Relaxed structures from a DFT study of H2O adsorbed on Si(111), with one OH on each top Si atom

They can include metastable forms and reference structures, such as a clean host or a free molecule. Learned potentials proposed many of the starting structures, and made any amorphous part.

A slab (H20O10Si54), relaxed in r2SCAN+rVV10 with the first 27 atoms held:
84
Lattice="11.531 0 0 -5.7655 9.9862 0 0 0 28" pbc="T T F"
H 1.922 1.11 5
H 5.765 1.11 5
H 9.609 1.11 5
H 0 4.439 5
H 3.844 4.439 5
H 7.687 4.439 5
H -1.922 7.768 5
H 1.922 7.768 5
H 5.765 7.768 5
Si 1.922 1.11 6.495
Si 5.766 1.11 6.495
Si 9.609 1.11 6.495
Si 0 4.438 6.495
Si 3.844 4.438 6.495
Si 7.687 4.438 6.495
Si -1.922 7.767 6.495
Si 1.922 7.767 6.495
Si 5.766 7.767 6.495
Si 0 0 7.28
Si 3.844 0 7.28
Si 7.687 0 7.28
Si -1.922 3.329 7.28
Si 1.922 3.329 7.28
Si 5.766 3.329 7.28
Si -3.844 6.657 7.28
Si 0 6.657 7.28
Si 3.844 6.657 7.28
Si 0.006 0.011 9.629
Si 3.85 0.011 9.633
Si 1.92 3.329 9.637
Si 5.761 3.326 9.632
Si 9.611 3.315 9.63
Si -3.842 6.659 9.614
Si 0 6.658 9.628
Si 3.842 6.658 9.625
Si 1.917 9.981 9.627
Si 0.004 2.223 10.45
Si 3.84 2.228 10.447
Si 7.683 2.212 10.414
Si -1.927 5.54 10.385
Si 1.921 5.549 10.419
Si 5.77 5.552 10.394
Si -3.837 8.875 10.391
Si -0.002 8.873 10.427
Si 3.849 8.88 10.393
Si -1.934 5.542 12.726
Si 5.785 5.546 12.741
Si -3.828 8.861 12.731
Si 3.858 8.86 12.736
Si 0.011 2.201 12.822
Si 3.834 2.214 12.817
Si 7.69 2.202 12.767
Si 1.918 5.539 12.776
Si 0.01 8.868 12.787
Si 9.604 1.072 13.546
Si -0.029 4.443 13.532
Si 7.698 4.424 13.532
Si 3.868 4.457 13.533
Si -1.915 7.749 13.532
Si 1.947 7.756 13.544
Si 5.786 7.76 13.521
Si 1.928 1.049 13.591
Si 5.772 1.106 13.563
O 1.938 0.811 15.22
O 9.565 0.876 15.206
O 5.873 1.157 15.229
O -0.12 4.463 15.215
O 3.956 4.511 15.22
O 7.787 4.465 15.198
O -1.843 7.716 15.201
O 2.016 7.654 15.208
O 5.802 7.682 15.191
H -0.446 5.29 15.591
H 4.061 5.405 15.572
H -2.681 7.55 15.647
H 5.799 8.541 15.631
H 5.125 0.768 15.697
H 9.485 1.683 15.725
H 7.031 4.086 15.659
H 2.15 8.492 15.665
H 1.917 1.64 15.777
H 1.159 3.598 16.2
H 2.693 3.582 16.202
O 1.921 3.086 16.526

A slab (H18O9Si54), relaxed in r2SCAN+rVV10 with the first 27 atoms held:
81
Lattice="11.531 0 0 -5.7655 9.9862 0 0 0 28" pbc="T T F"
H 1.922 1.11 5
H 5.765 1.11 5
H 9.609 1.11 5
H 0 4.439 5
H 3.844 4.439 5
H 7.687 4.439 5
H -1.922 7.768 5
H 1.922 7.768 5
H 5.765 7.768 5
Si 1.922 1.11 6.495
Si 5.766 1.11 6.495
Si 9.609 1.11 6.495
Si 0 4.438 6.495
Si 3.844 4.438 6.495
Si 7.687 4.438 6.495
Si -1.922 7.767 6.495
Si 1.922 7.767 6.495
Si 5.766 7.767 6.495
Si 0 0 7.28
Si 3.844 0 7.28
Si 7.687 0 7.28
Si -1.922 3.329 7.28
Si 1.922 3.329 7.28
Si 5.766 3.329 7.28
Si -3.844 6.657 7.28
Si 0 6.657 7.28
Si 3.844 6.657 7.28
Si 0 0.001 9.628
Si 3.845 0.001 9.628
Si 7.688 0 9.628
Si -1.922 3.329 9.628
Si 1.922 3.329 9.628
Si 5.766 3.329 9.628
Si -3.843 6.658 9.628
Si 0.001 6.658 9.628
Si 3.845 6.658 9.628
Si 0 2.219 10.413
Si 3.844 2.219 10.413
Si 7.688 2.219 10.412
Si -1.92 5.548 10.413
Si 1.923 5.548 10.413
Si 5.767 5.548 10.413
Si -3.842 8.877 10.412
Si 0.001 8.876 10.414
Si 3.845 8.876 10.414
Si -0.001 2.19 12.767
Si 3.842 2.19 12.767
Si 7.686 2.19 12.766
Si -1.919 5.519 12.767
Si 1.924 5.519 12.767
Si 5.768 5.519 12.767
Si -3.842 8.847 12.765
Si 0.002 8.848 12.768
Si 3.845 8.848 12.768
Si 1.92 1.073 13.542
Si 5.764 1.074 13.543
Si 9.607 1.074 13.543
Si 0.004 4.402 13.543
Si 3.847 4.402 13.543
Si 7.691 4.402 13.543
Si -1.92 7.731 13.542
Si 1.924 7.731 13.543
Si 5.769 7.731 13.543
O 1.916 0.953 15.209
O 5.761 0.96 15.21
O 9.601 0.961 15.21
O 0.007 4.286 15.21
O 3.85 4.285 15.21
O 7.695 4.285 15.21
O -1.922 7.615 15.209
O 1.925 7.615 15.21
O 5.773 7.615 15.209
H 1.9 1.793 15.68
H 5.747 1.802 15.678
H 9.582 1.803 15.678
H 0.027 5.127 15.679
H 3.869 5.127 15.679
H 7.714 5.127 15.678
H -1.912 8.456 15.68
H 1.94 8.456 15.68
H 5.796 8.455 15.68
